Relaxed structures from a DFT study of gaseous RuMeF3; name: trifluoro(methyl)ruthenium

They can include metastable forms and fragments. An ion may have rearranged or come apart. Learned potentials proposed many of the starting structures.

The neutral form of RuMeF3 (1 C, 3 F, 3 H and 1 Ru atoms, triplet), relaxed in ωB97X-D3(BJ):
8
pbc="F F F"
Ru 0.121 0.8 0.707
C 0.165 -0.612 -0.712
H 0.046 -1.57 -0.208
H -0.668 -0.407 -1.384
H 1.128 -0.539 -1.224
F -0.41 2.139 -0.448
F 1.152 -0.178 1.885
F -1.535 0.367 1.385

The cation of RuMeF3 (1 C, 3 F, 3 H and 1 Ru atoms, charge +1, doublet), relaxed in ωB97X-D3(BJ):
8
pbc="F F F"
Ru 0.14 1.723 0.826
C -0.104 -1.147 -0.56
H -0.546 -1.558 0.344
H -0.826 -0.722 -1.253
H 0.599 -1.824 -1.036
F -0.602 2.368 -0.66
F 0.741 -0.019 -0.117
F 0.599 1.179 2.456

The anion of RuMeF3 (1 C, 3 F, 3 H and 1 Ru atoms, charge -1, quartet), relaxed in ωB97X-D3(BJ):
8
pbc="F F F"
Ru -0.349 0.493 0.726
C 0.46 -0.556 -0.863
H 0.591 -1.611 -0.612
H -0.152 -0.445 -1.761
H 1.451 -0.119 -1.059
F -1.04 1.764 -0.514
F 0.555 -0.688 1.917
F -1.515 1.163 2.166
